Orthorhombic K2Zn3Cd5P2As4 from first principles

This crystal was derived from CsZn4PAs2 (P4/mmm; itself a constructed crystal) by replacing 62.5% of the Zn by Cd in an ordered pattern, then replacing Cs by K.

Method
VASP relaxed the cell in HSE06, with PBE PAW potentials (P, K_sv, Zn, As, Cd), a 450 eV cutoff, Gaussian smearing of 0.1 eV, 25% exact exchange screened at 0.2 1/Å, and energies, forces and stresses corrected to twice the k-points along each axis by r2SCAN's change. A copy was also relaxed with r2SCAN (VASP).

Computing times, on virtual CPUs of a shared Intel Xeon server
Method | k-points | One run
HSE06 (VASP) | 2×2×2 | 14 min on 16 CPUs
r2SCAN (VASP) | 5×5×5 | 4 min on 12 CPUs
One run is the wall time to compute the 16-atom cell from scratch, at fixed geometry with those k-points, plus any analysis of its bands, orbitals and charges, which differs between methods. Semilocal runs correct the energies, forces and stresses of HSE06 (VASP) for a coarse k-mesh, and a single run's time leaves them out.

A machine-learned potential finds that this structure, once disturbed, distorts and gains at least 10 meV per atom. The formation energy's elemental references include orthorhombic P. The HSE06 k-mesh is coarse, which can put its gap about 0.1 eV off.

Structure
The crystal is orthorhombic (Fmm2). Its primitive cell in extended XYZ format, in Å:
16
Lattice="-4.3771 4.319 0 -4.3771 -4.319 0 4.3771 0 10.3802" pbc="T T T"
P 0 -0.048 5.164
P -4.377 0.048 5.164
Cd -4.377 -2.159 3.631
Cd -4.377 2.159 3.545
Cd 0 2.159 7.023
Cd 2.189 0 6.777
Cd -2.189 0 6.777
Zn 0 -2.159 6.879
Zn -6.566 0 3.413
Zn -2.189 0 3.413
As -2.211 -2.159 2.06
As -2.167 2.159 2.06
As -2.044 -2.159 8.366
As -2.333 2.159 8.366
K -4.377 -4.314 0.011
K -4.377 -0.005 0.011

Properties
Method | Band gap (eV) | Formation energy (eV/atom) | Volume per atom (Å³) | Harmonic-mean electron mass (m_e)
HSE06 | 0.90 | −0.286 | 24.53 | n/a
r2SCAN | 0.59 | −0.301 | 24.17 | 0.260

In HSE06 the valence edge is mainly As p and P p; the conduction edge is mainly Zn s and Cd s. PBEsol in the program GPAW disagrees on the band gap, giving 0.18 eV.

Stability
At 0 K, the machine-learned potential SevenNet-0 finds it unstable, with imaginary vibration at the zone centre (down to 69i cm⁻¹).